Relaxed point defects in BiNbK2O6 (Pmc21)

Each is one defect in a periodic cell, named by the atoms that it adds and removes. Nearby atoms may have rearranged, and its site needn't be the most stable one. Unless it was free, the lattice is the bulk crystal's, which may come from another functional.

O in place of one K atom (Bi8K15Nb8O49, charge -1), loosely relaxed in r2SCAN:
80
Lattice="0 11.5655 0 -8.1726 5.7828 -5.8056 -8.1726 5.7828 5.8056" pbc="T T T"
O -8.167 11.291 -4.653
O -8.248 17.101 -4.608
O -8.201 14.194 -4.104
O -8.182 8.362 -4.044
O -10.283 10.143 -2.962
O -6.064 4.322 -2.931
K -10.281 7.291 -2.865
Bi -8.151 10.124 -2.949
O -6.049 10.108 -2.873
K -10.3 13.016 -2.876
K -6.05 13 -2.892
Bi -8.2 15.901 -2.9
Nb -4.087 4.318 -2.763
K -6.046 7.237 -2.83
Nb -4.103 10.121 -2.78
O -10.346 15.846 -2.802
Nb -12.325 16.096 -2.836
Nb -12.249 10.159 -2.745
O -8.173 6.031 -1.7
O -8.163 11.816 -1.729
O -12.214 17.59 -1.604
O -4.102 5.73 -1.478
O -4.076 8.684 -1.487
O -12.252 8.763 -1.472
O -4.08 11.539 -1.48
O -12.246 11.567 -1.462
O -12.274 14.278 -1.534
O -4.118 14.422 -1.455
O -8.202 8.933 -1.218
O -8.148 14.712 -1.184
O -13.007 15.38 -0.998
O -10.308 13.028 -0.062
K -6.051 4.366 0.041
K -2.127 4.355 0.03
Bi -8.185 7.244 0.002
O -2.109 7.216 -0.032
O -6.062 7.257 -0.015
K -10.313 10.071 0.041
K -6.067 10.145 -0.032
K -2.139 10.126 0.014
O -14.214 12.859 0.043
Bi -16.312 13.044 0.006
Bi -8.192 12.995 0
O -6.057 12.972 0.012
O -2.111 13.048 -0.033
K -10.349 15.884 0.034
O -10.292 18.794 -0.007
O -14.229 18.874 -0.029
K -14.235 10.086 0.054
Nb -4.078 13.076 0.092
Nb -12.28 18.752 0.136
Nb -4.08 7.271 0.155
Nb -12.277 12.943 0.237
O -8.275 11.299 1.186
O -8.185 17.099 1.186
O -4.094 5.835 1.428
O -4.072 8.695 1.41
O -4.096 14.448 1.406
O -12.262 17.349 1.415
O -12.257 20.207 1.442
O -12.209 11.504 1.47
O -4.046 11.59 1.453
O -12.225 14.354 1.488
O -8.214 8.414 1.729
O -8.195 14.214 1.697
O -6.079 10.188 2.62
O -6.061 4.37 2.871
K -6.066 7.251 2.938
Bi -8.154 10.128 2.924
K -6.058 13.101 2.935
O -10.29 15.911 2.87
Bi -8.18 15.917 2.904
K -10.32 18.781 2.923
O -10.287 10.068 2.961
K -10.305 13.024 2.964
O -8.183 11.883 4.022
O -8.194 6.059 4.099
O -8.187 14.718 4.613
O -8.064 8.977 4.651
Bi -8.151 12.984 5.789

O in place of one K atom (Bi8K15Nb8O49, charge +2, atomic moments summing to 0.9 μB), loosely relaxed in r2SCAN:
80
Lattice="0 11.5655 0 -8.1726 5.7828 -5.8056 -8.1726 5.7828 5.8056" pbc="T T T"
O -8.106 11.275 -4.67
O -8.268 17.087 -4.619
O -8.231 14.185 -4.097
O -8.226 8.34 -4.037
O -6.04 4.345 -2.957
O -10.293 10.136 -2.961
Bi -8.153 10.11 -2.961
K -6.07 7.261 -2.855
O -6.051 10.092 -2.875
K -10.299 12.971 -2.906
K -6.094 12.989 -2.871
Bi -8.183 15.895 -2.913
K -10.302 18.807 -2.87
Nb -4.082 4.333 -2.807
O -10.371 15.887 -2.779
Nb -12.254 10.124 -2.739
Nb -4.104 10.118 -2.743
O -8.149 6.02 -1.713
O -8.19 11.797 -1.728
O -4.118 5.766 -1.468
O -4.067 8.685 -1.468
O -4.08 11.537 -1.458
O -12.262 11.583 -1.489
O -4.135 14.455 -1.482
O -12.246 20.223 -1.498
O -12.534 14.779 -1.278
O -12.519 17.008 -1.268
O -8.231 8.923 -1.219
O -8.121 14.711 -1.201
O -12.911 15.893 -0.566
K -6.133 10.132 -0.085
K -2.065 10.114 -0.09
O -10.337 13.074 -0.121
O -2.117 13.059 -0.068
O -10.341 18.715 -0.092
K -6.086 4.34 0.049
K -2.072 4.325 0.034
Nb -4.083 7.082 0.001
Bi -8.191 7.239 -0.012
O -2.116 7.189 -0.037
O -6.05 7.288 -0.009
K -14.264 10.123 0.019
K -10.286 10.1 0.004
O -14.207 12.889 0.03
Bi -16.319 13.045 0.001
Bi -8.191 12.997 -0.016
O -6.05 12.95 0.003
Nb -4.083 13.16 0.002
Bi -16.317 18.761 -0.018
O -14.205 18.9 -0.018
K -10.233 15.887 0.082
Nb -12.277 12.944 0.256
Nb -12.283 18.853 0.258
O -8.269 11.302 1.183
O -8.153 17.132 1.209
O -4.101 5.808 1.397
O -4.022 8.641 1.424
O -4.003 11.609 1.431
O -4.092 14.444 1.386
O -12.212 8.713 1.475
O -12.187 11.525 1.485
O -12.235 14.373 1.473
O -12.259 17.433 1.488
O -8.247 8.425 1.716
O -8.172 14.211 1.676
Nb -4.083 10.121 2.52
O -6.021 10.14 2.694
O -6.054 4.335 2.875
K -6.077 7.224 2.917
Bi -8.151 10.123 2.924
K -10.269 13.044 2.938
K -6.043 13.052 2.907
O -10.281 15.908 2.865
Bi -8.17 15.902 2.901
K -10.278 18.76 2.944
O -10.298 10.095 2.995
O -8.154 11.885 4.009
O -8.169 6.038 4.113
O -8.165 14.691 4.599
O -8.006 8.984 4.652

O in place of one Nb atom (Bi8K16Nb7O49, charge -1), loosely relaxed in r2SCAN:
80
Lattice="0 11.5655 0 -8.1726 5.7828 -5.8056 -8.1726 5.7828 5.8056" pbc="T T T"
Bi -8.176 13 -5.795
O -8.131 11.256 -4.664
O -8.246 17.049 -4.628
O -8.198 8.388 -4.062
O -8.242 14.142 -4.054
O -6.027 4.413 -3.05
O -6.027 10.041 -3.002
O -10.271 10.078 -2.965
K -6.057 7.229 -2.867
Bi -8.179 10.102 -2.915
K -6.062 13.014 -2.919
O -10.276 15.94 -2.919
Bi -8.18 15.904 -2.914
K -10.316 18.794 -2.835
Nb -4.092 4.24 -2.712
Nb -12.259 10.12 -2.741
Nb -4.092 10.194 -2.7
K -10.372 13.011 -2.703
Nb -12.261 15.897 -2.732
O -8.091 11.783 -1.751
O -8.159 6.062 -1.731
O -4.089 5.734 -1.517
O -4.094 8.704 -1.497
O -12.239 11.449 -1.547
O -4.091 11.565 -1.471
O -4.105 14.436 -1.488
O -12.261 14.557 -1.547
O -12.262 20.202 -1.463
O -12.26 17.373 -1.436
O -8.171 8.944 -1.16
O -8.066 14.739 -1.226
O -2.119 7.213 -0.052
O -14.39 12.95 -0.079
O -6.065 12.987 -0.065
O -2.131 13.013 -0.062
Bi -0.062 1.438 0.005
K -2.147 4.358 0.05
Bi -8.172 7.219 0.01
O -6.056 7.201 -0.044
K -14.171 10.213 -0.006
K -10.339 10.218 -0.005
Bi -8.136 12.998 -0.007
K -14.183 15.793 0.004
K -10.343 15.754 0.016
O -14.237 18.799 0.015
O -10.286 18.809 0.014
K -6.043 4.356 0.057
K -6.037 10.076 0.056
K -2.142 10.074 0.055
O -10.115 12.976 0.051
Nb -12.26 18.786 0.098
Nb -4.085 7.223 0.155
Nb -4.101 13.003 0.191
O -12.472 13.079 0.651
O -8.241 17.046 1.149
O -8.109 11.259 1.192
O -12.201 11.982 1.336
O -4.077 5.795 1.404
O -12.262 8.706 1.411
O -4.085 8.653 1.405
O -4.085 11.591 1.396
O -12.28 14.188 1.376
O -4.101 14.43 1.377
O -12.256 17.328 1.431
O -8.084 14.199 1.73
O -8.112 8.345 1.765
O -10.325 10.167 2.78
O -10.322 15.82 2.817
O -6.07 4.336 2.854
Bi -8.169 10.112 2.892
O -6.069 10.159 2.881
K -10.266 13.026 2.927
Bi -8.167 15.884 2.894
K -10.303 18.792 2.885
K -6.034 13.01 2.974
K -5.959 7.223 3.054
O -8.255 6.026 4.057
O -8.186 11.833 4.082
O -8.274 8.962 4.61
O -8.161 14.736 4.652

O in place of one Nb atom (Bi8K16Nb7O49, charge -2, atomic moments summing to 0.9 μB), loosely relaxed in r2SCAN:
80
Lattice="0 11.5655 0 -8.1726 5.7828 -5.8056 -8.1726 5.7828 5.8056" pbc="T T T"
Bi -8.175 13.002 -5.801
O -8.118 11.256 -4.674
O -8.261 17.043 -4.621
O -8.293 8.409 -4.071
O -8.244 14.132 -4.054
O -6.029 4.398 -3.037
O -6.031 10.018 -3.005
K -6.069 7.231 -2.928
O -10.282 10.121 -2.949
Bi -8.183 10.098 -2.921
K -6.048 13.022 -2.928
O -10.282 15.935 -2.917
Bi -8.181 15.905 -2.921
K -10.332 18.792 -2.829
Nb -4.092 4.281 -2.718
Nb -12.264 10.131 -2.736
Nb -4.094 10.158 -2.716
K -10.376 13.011 -2.714
Nb -12.265 15.896 -2.732
O -8.053 11.771 -1.757
O -8.162 6.076 -1.746
O -12.266 14.553 -1.55
O -4.092 5.726 -1.47
O -4.092 8.7 -1.473
O -12.265 11.456 -1.534
O -4.105 11.55 -1.492
O -4.101 14.446 -1.501
O -12.261 20.207 -1.467
O -12.268 17.374 -1.445
O -8.193 8.955 -1.152
O -8.021 14.751 -1.238
O -6.058 7.211 -0.054
O -6.061 12.991 -0.066
O -2.133 12.993 -0.091
Bi -0.073 1.437 -0.016
Bi -8.177 7.219 0.001
O -2.122 7.207 -0.047
K -6.046 10.078 0.049
K -2.14 10.072 0.045
K -14.166 10.265 0.007
K -10.359 10.263 0.007
O -14.462 13.014 -0.019
O -10.082 13.018 -0.04
Bi -8.128 13.004 -0.021
K -14.169 15.744 0.015
K -10.352 15.743 0.011
O -14.236 18.812 0.009
O -10.29 18.804 0.008
K -6.032 4.362 0.061
K -2.144 4.357 0.058
Nb -12.264 18.792 0.106
Nb -4.091 7.227 0.159
Nb -4.098 13.003 0.169
O -12.361 13.014 0.747
O -8.234 17.041 1.128
O -8.116 11.269 1.195
O -4.089 5.803 1.418
O -12.261 8.698 1.408
O -4.089 8.658 1.408
O -4.085 11.591 1.38
O -4.087 14.426 1.367
O -12.265 17.326 1.422
O -12.165 11.877 1.471
O -12.167 14.167 1.453
O -8.071 14.202 1.726
O -8.113 8.343 1.754
O -6.07 4.332 2.849
O -10.323 10.159 2.792
O -10.323 15.825 2.817
Bi -8.172 10.116 2.887
O -6.07 10.156 2.871
K -10.239 13.019 2.905
Bi -8.172 15.887 2.884
K -10.311 18.794 2.878
K -6.03 13.013 2.971
K -5.979 7.229 3.1
O -8.282 5.994 4.046
O -8.174 11.845 4.073
O -8.309 8.968 4.574
O -8.162 14.732 4.646

O in place of one Bi atom (Bi7K16Nb8O49, charge -1, atomic moments summing to 1.7 μB), loosely relaxed in r2SCAN:
80
Lattice="0 11.5655 0 -8.1726 5.7828 -5.8056 -8.1726 5.7828 5.8056" pbc="T T T"
Bi -8.172 13.001 -5.789
O -8.194 7.969 -5.72
O -8.172 11.221 -4.718
O -8.167 17.139 -4.458
O -8.154 8.402 -4.412
O -8.172 14.096 -4.041
O -6.028 4.32 -2.954
K -6.121 7.207 -2.993
O -10.237 10.045 -3.015
O -6.108 10.053 -3.015
O -10.318 15.886 -2.953
K -10.218 18.77 -2.999
Bi -8.173 10.211 -2.906
K -10.349 13.021 -2.879
K -5.997 13.02 -2.88
Bi -8.174 15.879 -2.919
Nb -4.104 4.356 -2.777
Nb -12.266 10.086 -2.773
Nb -4.082 10.085 -2.77
Nb -12.244 15.92 -2.776
O -8.177 11.889 -1.776
O -8.171 6.041 -1.702
O -4.085 5.763 -1.492
O -12.244 8.677 -1.494
O -4.102 8.675 -1.493
O -12.166 11.514 -1.495
O -4.179 11.512 -1.496
O -12.214 14.474 -1.497
O -4.135 14.474 -1.497
O -12.256 17.329 -1.493
O -8.169 8.899 -1.299
O -8.173 14.807 -1.185
O -2.295 12.977 -0.06
K -2.206 4.31 0.023
K -6.029 4.356 0.036
Bi -8.172 7.215 -0.017
O -6.065 7.245 -0.045
O -2.12 7.219 -0.023
K -10.309 10.096 0.009
K -6.036 10.096 0.013
K -14.325 10.243 0.007
K -2.018 10.248 0.006
O -14.055 12.973 -0.049
O -10.194 13.036 -0.039
Bi -8.173 13.05 -0.027
O -6.152 13.032 -0.045
K -14.121 15.887 0.035
K -10.318 15.919 0.034
O -14.224 18.781 -0.026
O -10.28 18.814 -0.047
Nb -12.265 12.998 0.13
Nb -4.086 13.002 0.133
Nb -4.095 7.242 0.155
Nb -12.251 18.809 0.154
O -8.174 11.29 1.114
O -8.176 17.095 1.167
O -4.088 5.81 1.422
O -12.235 8.669 1.41
O -4.108 8.668 1.41
O -12.161 11.544 1.45
O -12.219 14.453 1.435
O -4.128 14.455 1.435
O -12.25 17.379 1.423
O -4.181 11.548 1.45
O -8.171 14.217 1.742
O -8.175 8.373 1.75
Bi -8.174 10.167 2.808
O -6.027 4.343 2.881
O -10.318 15.902 2.882
Bi -8.173 15.912 2.892
O -10.226 10.026 2.97
O -6.12 10.032 2.962
K -10.307 13.022 2.953
K -6.04 13.022 2.954
K -6.104 7.207 3.066
K -10.252 18.768 3.057
O -8.175 11.775 4.098
O -8.185 5.86 4.195
O -8.171 14.629 4.58
O -8.136 8.969 4.973

O in place of one Bi atom (Bi7K16Nb8O49, charge -3), loosely relaxed in r2SCAN:
80
Lattice="0 11.5655 0 -8.1726 5.7828 -5.8056 -8.1726 5.7828 5.8056" pbc="T T T"
O -7.804 7.161 -4.652
O -8.159 11.315 -4.605
O -8.515 17.559 -4.463
O -8.544 8.353 -4.319
O -8.164 14.326 -4.195
O -6.091 4.48 -3.058
O -6.086 9.969 -3.051
O -10.259 10.08 -2.976
O -10.257 15.939 -2.98
Bi -8.165 10.097 -2.894
K -10.264 13.019 -2.889
K -6.062 13.038 -2.894
Bi -8.17 15.934 -2.86
Nb -4.077 4.363 -2.792
K -5.927 7.249 -2.813
Nb -12.26 10.103 -2.778
Nb -4.078 10.105 -2.79
Nb -12.262 15.92 -2.784
K -10.401 18.79 -2.841
O -8.17 6.14 -1.766
O -8.126 11.798 -1.738
O -4.082 5.765 -1.481
O -12.263 8.685 -1.479
O -4.067 8.693 -1.48
O -12.169 11.526 -1.51
O -4.204 11.527 -1.525
O -12.168 14.481 -1.528
O -4.194 14.495 -1.533
O -12.263 17.323 -1.476
O -8.157 8.899 -1.212
O -8.123 14.746 -1.203
O -14.029 13.014 -0.145
O -10.175 13.006 -0.064
O -2.283 13.002 -0.146
K -2.056 4.204 -0.015
K -5.992 4.324 0.041
Bi -8.17 7.208 0.007
O -6.032 7.218 -0.032
O -2.106 7.202 -0.024
K -10.304 10.096 0.034
K -6.033 10.107 0.037
K -2.038 10.248 -0.031
K -14.364 10.298 -0.02
Bi -8.158 13.002 -0.002
O -6.143 13.008 -0.006
K -14.294 15.76 -0.014
K -10.325 15.883 0.028
O -14.234 18.78 -0.042
O -10.307 18.78 -0.027
Nb -12.26 13.009 0.112
Nb -4.049 13.007 0.122
Nb -4.073 7.227 0.164
Nb -12.271 18.794 0.158
O -8.164 17.026 1.082
O -8.182 11.262 1.206
O -4.089 2.893 1.418
O -4.063 5.803 1.429
O -4.055 8.664 1.409
O -12.209 11.57 1.419
O -4.092 11.562 1.424
O -12.204 14.455 1.413
O -12.294 17.366 1.422
O -12.289 20.23 1.409
O -8.172 8.406 1.656
O -8.189 14.214 1.737
O -6.013 4.318 2.83
O -10.328 10.122 2.844
O -6.015 10.129 2.829
O -10.329 15.914 2.838
Bi -8.168 10.118 2.921
K -10.306 13.026 2.93
K -6.029 13.026 2.919
Bi -8.169 15.92 2.885
K -10.166 7.246 3.079
K -6.172 7.244 3.079
O -8.168 11.883 4.044
O -8.169 5.842 4.168
O -8.174 8.887 4.452
O -8.183 14.667 4.596
Bi -8.169 12.999 5.776

O in place of one Bi atom (Bi7K16Nb8O49, charge -2, atomic moments summing to 0.8 μB), loosely relaxed in r2SCAN:
80
Lattice="0 11.5655 0 -8.1726 5.7828 -5.8056 -8.1726 5.7828 5.8056" pbc="T T T"
O -7.794 7.17 -4.645
O -8.162 11.304 -4.619
O -8.507 17.576 -4.465
O -8.537 8.356 -4.338
O -8.163 14.344 -4.202
O -6.084 9.967 -3.052
O -6.09 4.483 -3.05
O -10.258 10.069 -2.98
O -10.258 15.955 -2.985
Bi -8.163 10.107 -2.894
K -10.272 13.023 -2.89
K -6.053 13.042 -2.896
Bi -8.171 15.94 -2.855
Nb -4.078 4.364 -2.793
K -5.917 7.253 -2.811
Nb -12.256 10.1 -2.78
Nb -4.08 10.102 -2.794
Nb -12.259 15.922 -2.784
K -10.403 18.794 -2.846
O -8.17 6.148 -1.767
O -8.133 11.813 -1.756
O -4.071 5.765 -1.482
O -12.271 8.684 -1.484
O -4.06 8.693 -1.485
O -12.165 11.523 -1.516
O -4.203 11.522 -1.532
O -12.161 14.486 -1.533
O -4.19 14.5 -1.536
O -12.271 17.324 -1.478
O -8.155 8.913 -1.208
O -8.133 14.764 -1.192
O -14.024 13.018 -0.156
O -10.174 13.008 -0.059
O -2.291 12.999 -0.144
K -2.082 4.206 -0.007
K -5.991 4.326 0.038
Bi -8.169 7.227 -0.003
O -6.036 7.221 -0.024
O -2.096 7.214 -0.027
K -10.314 10.101 0.024
K -6.023 10.111 0.03
K -2.07 10.238 -0.009
K -14.328 10.291 -0.001
Bi -8.159 13.008 -0.021
O -6.147 13.009 -0.019
K -14.274 15.758 -0.01
K -10.33 15.889 0.028
O -14.243 18.789 -0.046
O -10.302 18.785 -0.021
Nb -12.255 13.01 0.114
Nb -4.058 13.006 0.125
Nb -4.072 7.229 0.157
Nb -12.27 18.797 0.153
O -8.163 17.057 1.112
O -8.181 11.264 1.185
O -4.061 5.802 1.421
O -4.059 8.663 1.406
O -12.205 11.569 1.421
O -4.11 11.561 1.428
O -12.197 14.458 1.413
O -4.103 14.461 1.421
O -12.291 17.367 1.416
O -12.285 20.231 1.404
O -8.171 8.378 1.694
O -8.183 14.2 1.732
O -6.034 4.339 2.848
O -10.306 10.105 2.857
Bi -8.169 10.109 2.879
O -6.038 10.104 2.851
K -10.301 13.019 2.929
K -6.035 13.016 2.921
O -10.307 15.928 2.852
Bi -8.172 15.913 2.858
K -6.103 7.223 3.052
K -10.229 18.793 3.065
O -8.172 11.81 4.095
O -8.174 5.847 4.234
O -8.189 8.819 4.454
O -8.183 14.693 4.571
Bi -8.168 13.01 5.792

K in place of one O atom (Bi8K17Nb8O47, charge +1), loosely relaxed in r2SCAN:
80
Lattice="0 11.5655 0 -8.1726 5.7828 -5.8056 -8.1726 5.7828 5.8056" pbc="T T T"
O -8.236 11.226 -4.565
O -8.214 5.899 -4.421
K -9.309 8.589 -4.314
O -8.182 14.289 -4.153
O -6.07 10.078 -2.975
O -6.05 4.329 -2.927
K -6.073 7.247 -2.889
K -10.349 13.064 -2.891
K -5.929 13.116 -2.886
O -10.323 15.879 -2.863
Nb -4.109 4.348 -2.799
Nb -4.054 10.124 -2.757
O -10.239 10.291 -2.757
Nb -12.284 15.85 -2.754
Bi -8.179 15.886 -2.836
Nb -12.233 10.125 -2.748
Bi -8.083 10.484 -2.623
K -10.468 18.525 -2.576
O -8.063 12.258 -1.773
O -8.162 6.047 -1.714
O -4.049 2.936 -1.493
O -4.131 5.813 -1.518
O -12.232 8.671 -1.491
O -8.223 8.723 -1.548
O -4.103 8.698 -1.482
O -12.325 11.535 -1.477
O -4.154 11.536 -1.484
O -12.271 14.428 -1.484
O -12.326 17.273 -1.426
O -8.163 14.811 -1.026
K -2.216 4.627 -0.242
O -2.076 12.806 -0.217
K -5.93 4.344 0.011
Bi -8.175 7.174 0.023
O -6.055 7.256 0.006
O -2.134 7.284 -0.043
O -14.244 13.016 -0.046
O -10.282 12.984 -0.012
K -14.227 15.902 0.027
K -10.382 15.885 0.043
O -14.232 18.804 0.005
O -10.312 18.755 0.043
Nb -4.103 7.242 0.111
K -14.167 10.072 0.097
K -10.328 10.053 0.069
K -5.986 10.073 0.079
K -2.149 10.067 0.119
Nb -12.225 13.004 0.141
Nb -4.042 12.988 0.135
Bi -8.141 13.08 0.101
O -5.993 13.105 0.087
Nb -12.282 18.767 0.155
O -8.135 11.242 1.066
O -8.155 16.909 1.054
O -3.786 2.863 1.403
O -4.053 5.811 1.397
O -4.09 8.68 1.421
O -12.274 11.567 1.405
O -4.064 11.587 1.44
O -12.276 14.427 1.412
O -12.285 17.36 1.449
O -12.263 20.232 1.413
O -8.185 8.437 1.662
O -8.21 13.966 1.933
K -5.919 7.253 2.835
Bi -8.14 15.802 2.809
O -6.002 15.795 2.782
Bi -8.184 10.111 2.891
O -6.072 10.08 2.896
O -10.298 10.16 2.861
O -10.284 15.891 2.887
K -10.375 18.824 2.87
K -10.382 12.99 2.971
K -5.981 12.966 2.982
O -8.085 6.127 3.591
O -8.19 11.76 4.155
O -8.251 8.892 4.737
O -8.141 14.866 4.663
Bi -8.092 6.913 5.398
Bi -8.177 13.034 5.801

K in place of one O atom (Bi8K17Nb8O47, charge +3), loosely relaxed in r2SCAN:
80
Lattice="0 11.5655 0 -8.1726 5.7828 -5.8056 -8.1726 5.7828 5.8056" pbc="T T T"
O -8.289 11.383 -4.578
O -8.167 17.156 -4.541
O -7.664 8.557 -4.228
O -8.158 14.213 -4.101
O -10.246 9.911 -3.031
K -10.257 12.999 -2.992
O -6.059 4.347 -2.929
Nb -12.236 9.893 -2.875
Bi -8.141 10.136 -2.901
O -10.306 15.813 -2.894
Bi -8.183 15.878 -2.892
O -6.016 10.391 -2.782
K -6.1 13.092 -2.822
K -10.234 18.726 -2.842
Nb -4.092 4.332 -2.72
Nb -12.271 15.864 -2.727
K -6.16 7.008 -2.635
Nb -4.007 10.403 -2.555
O -8.343 11.816 -1.683
O -8.273 5.943 -1.626
O -4.136 8.768 -1.62
O -11.994 11.414 -1.581
O -4.063 2.937 -1.464
O -4.086 5.776 -1.479
O -12.272 17.28 -1.464
O -12.244 20.168 -1.503
O -12.305 14.452 -1.355
O -8.103 8.856 -1.253
O -3.84 11.717 -1.326
O -8.102 14.704 -1.167
Nb -12.173 12.648 -0.281
K -14.515 16.215 -0.295
O -14.184 12.865 -0.238
O -2.142 7.312 -0.077
K -6.045 4.332 0.042
K -2.125 4.371 -0.007
Bi -8.187 7.209 0.02
O -6.066 7.194 -0.008
Bi -0.041 7.265 -0.015
K -10.238 9.985 0.017
O -6.016 12.946 -0.031
Bi -16.316 13.013 -0.007
Bi -8.162 13.016 0.012
K -10.233 15.943 -0.024
O -14.249 18.809 -0.034
O -10.306 18.765 0.023
K -6.06 10.071 0.087
K -2.092 10.107 0.143
O -10.335 13.174 0.067
K -14.243 21.617 0.074
O -2.079 1.593 0.194
Nb -4.097 7.2 0.178
Nb -4.065 12.995 0.224
Nb -12.277 18.765 0.176
O -8.198 11.291 1.141
O -8.127 17.073 1.206
O -4.052 5.799 1.421
O -4.108 8.656 1.434
O -12.287 11.716 1.36
O -4.175 14.501 1.412
K -13.211 14.557 1.357
O -12.299 17.248 1.425
O -12.278 20.18 1.427
O -4.064 11.606 1.494
O -8.175 8.427 1.687
O -8.104 14.161 1.765
O -10.314 10.161 2.789
O -10.332 15.849 2.756
K -6.108 7.194 2.861
K -10.266 7.352 2.941
Bi -8.21 10.131 2.865
O -6.075 10.108 2.869
K -10.319 13.011 2.931
Bi -8.165 15.902 2.91
O -6.013 4.382 2.973
K -6.058 12.961 2.957
O -8.333 6.027 4.097
O -8.195 11.818 4.093
O -8.269 8.904 4.553
O -8.2 14.776 4.65

K in place of one Bi atom (Bi7K17Nb8O48, charge -3, atomic moments summing to 0.8 μB), loosely relaxed in r2SCAN:
80
Lattice="0 11.5655 0 -8.1726 5.7828 -5.8056 -8.1726 5.7828 5.8056" pbc="T T T"
K -8.175 7.244 -5.793
O -8.175 11.304 -4.657
O -8.183 16.933 -4.456
O -8.171 14.057 -4.004
O -8.174 8.563 -3.91
O -6.038 4.308 -2.91
K -6.106 7.214 -2.941
O -10.307 10.171 -2.915
O -6.038 10.175 -2.92
K -10.353 13.008 -2.893
K -5.993 13.009 -2.893
Bi -8.173 15.832 -2.857
O -10.306 15.862 -2.896
K -10.238 18.775 -2.938
Nb -4.083 4.354 -2.753
Nb -12.256 10.109 -2.754
Nb -4.088 10.109 -2.754
Bi -8.174 10.179 -2.839
Nb -12.261 15.918 -2.752
O -8.175 11.919 -1.79
O -8.171 6.064 -1.71
O -4.082 5.771 -1.468
O -12.253 8.682 -1.48
O -4.095 8.681 -1.481
O -12.21 11.527 -1.474
O -4.133 11.526 -1.475
O -12.219 14.488 -1.486
O -4.138 14.492 -1.487
O -12.263 17.335 -1.468
O -8.169 9.043 -1.057
O -8.164 14.792 -1.099
O -13.995 13.002 -0.158
O -2.352 13.016 -0.174
O -10.207 13.019 -0.066
O -6.135 13.008 -0.065
K -5.999 4.365 0.024
Bi -8.173 7.235 -0.01
O -6.044 7.232 -0.049
O -2.125 7.23 -0.034
K -10.345 10.091 0.05
K -14.282 10.2 0.019
K -2.066 10.195 0.015
Bi -8.172 13.013 -0.017
K -10.344 15.928 0.021
O -14.22 18.79 -0.035
O -10.3 18.801 -0.049
K -2.068 4.248 0.054
K -5.998 10.095 0.052
K -14.275 15.818 0.057
Nb -4.085 7.23 0.155
Nb -12.231 13.011 0.158
Nb -4.112 13.011 0.16
Nb -12.258 18.795 0.154
O -8.176 11.261 1.093
O -8.173 17.016 1.069
O -4.093 5.808 1.432
O -4.083 8.663 1.418
O -12.243 14.458 1.439
O -4.104 14.457 1.44
O -12.249 17.374 1.432
O -12.264 20.228 1.418
O -12.235 11.579 1.45
O -4.096 11.579 1.451
O -8.172 8.387 1.705
O -8.169 14.106 1.758
O -6.034 4.292 2.825
O -10.31 10.154 2.818
Bi -8.172 10.196 2.843
O -6.033 10.164 2.81
Bi -8.172 15.848 2.827
O -10.309 15.852 2.825
K -10.239 7.248 2.997
K -6.109 7.251 3.004
K -10.343 13.029 2.97
K -6.001 13.03 2.972
O -8.175 5.865 3.954
O -8.174 11.963 3.989
O -8.163 9.113 4.455
O -8.169 14.712 4.637
Bi -8.173 13.006 5.8

Nb in place of one O atom (Bi8K16Nb9O47, charge +3), loosely relaxed in r2SCAN:
80
Lattice="0 11.5655 0 -8.1726 5.7828 -5.8056 -8.1726 5.7828 5.8056" pbc="T T T"
O -8.02 11.402 -4.678
O -8.509 6.025 -4.237
O -8.264 14.362 -4.242
Nb -7.39 7.703 -3.381
O -6.02 4.344 -3.036
O -6.235 9.285 -3.018
K -6.082 13.085 -2.971
O -10.444 10.386 -2.889
Bi -8.395 10.37 -2.941
K -10.303 13.142 -2.867
Bi -8.146 15.921 -2.921
Nb -4.033 10.099 -2.765
K -10.574 18.786 -2.804
Nb -4.023 4.166 -2.739
Nb -12.391 10.189 -2.7
Nb -12.293 15.916 -2.743
O -10.267 15.974 -2.728
K -5.023 7.003 -2.649
O -7.497 6.316 -2.013
O -8.45 8.59 -1.679
O -8.006 11.886 -1.701
O -4.396 11.479 -1.569
O -12.294 8.75 -1.47
O -4.161 14.318 -1.542
O -12.358 17.344 -1.477
O -3.915 8.764 -1.408
O -12.56 11.627 -1.435
O -12.391 14.463 -1.444
O -3.915 5.479 -1.323
O -8.127 14.827 -1.166
O -2.296 12.86 -0.361
O -10.285 12.989 -0.217
O -5.975 7.347 -0.056
O -10.331 18.656 -0.077
O -14.255 18.912 -0.066
K -2.113 4.344 0.048
K -5.966 4.363 0.011
Bi -8.156 7.245 -0.01
O -2.082 7.162 0.025
K -10.327 10.022 0.017
K -6.08 10.092 -0.007
Bi -8.179 13.088 0
K -14.196 15.909 -0.012
K -10.352 15.902 0.04
K -2.142 10.135 0.124
K -14.274 10.152 0.08
Nb -12.153 13.004 0.126
O -6.121 13.075 0.058
Nb -12.3 18.749 0.137
Nb -4.179 12.999 0.153
Nb -4.037 7.245 0.259
O -14.445 13.154 0.88
O -8.264 11.326 1.077
O -8.143 17.066 1.094
O -12.134 11.541 1.317
O -4.021 2.86 1.385
O -4.085 11.562 1.418
O -12.101 14.411 1.419
O -12.421 17.315 1.419
O -12.219 20.173 1.41
O -4.161 5.849 1.501
O -3.997 8.679 1.49
O -8.202 8.535 1.578
O -8.367 14.166 1.735
K -6.073 7.348 2.848
Bi -8.162 10.208 2.827
O -6.042 10.15 2.765
O -6.112 15.801 2.758
Bi -8.196 15.902 2.831
K -10.306 18.769 2.776
O -10.266 10.034 2.852
K -6.04 13.048 2.92
O -10.317 16.085 2.879
K -10.255 12.948 2.992
O -8.127 11.896 4.017
O -7.945 6.014 4.051
O -8.078 9.015 4.508
O -8.279 14.819 4.587
Bi -8.429 7.263 5.548
Bi -8.168 13.077 5.714
